Relaxed surfaces of Zr8BiTe15 (C2/m)

Miller indices refer to the conventional cell with roughly a = 27.8 Å, b = 16.0 Å, c = 6.9 Å, beta = 90.0°. A slab's termination, or an adsorbate's site, needn't be the most stable one. Unless it was free, the lattice is the bulk crystal's, which may come from another functional.

A (001) slab (4 Bi, 60 Te and 32 Zr atoms), relaxed in r2SCAN with the first 48 atoms held:
96
Lattice="16.0434 0 0 8.002 13.9053 0 0 0 25.7649" pbc="T T F"
Bi 1.004 0.581 6.274
Te 4.994 0.561 6.406
Te 9.025 0.567 6.404
Te 13.054 0.573 6.405
Te 2.977 4.049 6.406
Te 7.002 4.049 6.386
Te 11.04 4.059 6.388
Te 15.061 4.075 6.401
Te 4.993 7.539 6.404
Te 9.025 7.544 6.388
Te 13.047 7.545 6.413
Te 17.045 7.541 6.435
Te 7.007 11.029 6.405
Te 11.044 11.021 6.401
Te 15.037 11.012 6.435
Te 19.05 11.016 6.434
Zr 9.018 5.215 8.134
Zr 2.985 1.726 8.191
Zr 7.002 1.737 8.161
Zr 11.03 1.743 8.157
Zr 15.044 1.77 8.154
Zr 4.998 5.202 8.161
Zr 13.034 5.215 8.17
Zr 17.05 5.219 8.198
Zr 7.012 8.691 8.157
Zr 11.021 8.696 8.17
Zr 15.039 8.697 8.203
Zr 19.058 8.703 8.196
Zr 9.038 12.156 8.154
Zr 13.028 12.175 8.198
Zr 17.049 12.177 8.196
Zr 21.071 12.185 8.183
Te 5.016 2.9 9.931
Te 9.024 2.907 9.909
Te 13.035 2.893 9.932
Te 7.02 6.372 9.909
Te 11.012 6.368 9.92
Te 15.029 6.37 9.948
Te 19.064 6.369 9.947
Te 13.018 9.849 9.948
Te 9.009 9.855 9.932
Te 21.083 9.861 9.946
Te 15.029 13.346 9.947
Te 19.062 13.355 9.946
Te 17.041 2.885 9.965
Te 17.049 9.859 9.958
Te 11 13.331 9.965
Bi 23.114 13.367 10.103
Te 8.985 0.576 13.339
Te 12.982 0.656 13.325
Te 6.986 4.05 13.343
Te 11.004 4.088 13.345
Te 15.022 4.223 13.295
Te 4.972 7.515 13.34
Te 9.021 7.514 13.344
Te 13.053 7.559 13.328
Te 7.033 10.942 13.323
Te 11.143 10.93 13.295
Te 19.014 11.006 13.306
Te 4.945 0.585 13.384
Te 2.964 4.009 13.385
Te 17.048 7.571 13.361
Te 15.058 11.015 13.36
Bi 0.719 0.431 13.626
Zr 20.996 12.153 15.001
Zr 7.007 1.727 15.113
Zr 10.998 1.771 15.086
Zr 14.829 2.09 15.122
Zr 4.981 5.227 15.114
Zr 8.959 5.189 15.097
Zr 12.969 5.321 15.116
Zr 17.024 5.255 15.141
Zr 11.068 8.604 15.115
Zr 7.013 8.665 15.084
Zr 15.082 8.734 15.146
Zr 19.058 8.694 15.126
Zr 9.197 11.83 15.119
Zr 13.035 12.151 15.141
Zr 17.029 12.198 15.124
Zr 3.029 1.759 15.222
Bi 23.288 13.478 16.52
Te 5.015 2.911 16.926
Te 8.984 2.906 16.884
Te 12.886 2.995 16.947
Te 17.006 2.98 16.901
Te 6.991 6.355 16.882
Te 10.987 6.365 16.915
Te 15.017 6.405 16.896
Te 19.066 6.407 16.904
Te 9.014 9.693 16.945
Te 13.031 9.837 16.895
Te 17.054 9.872 16.903
Te 21.077 9.917 16.854
Te 11.058 13.269 16.902
Te 15.054 13.344 16.904
Te 19.097 13.338 16.854
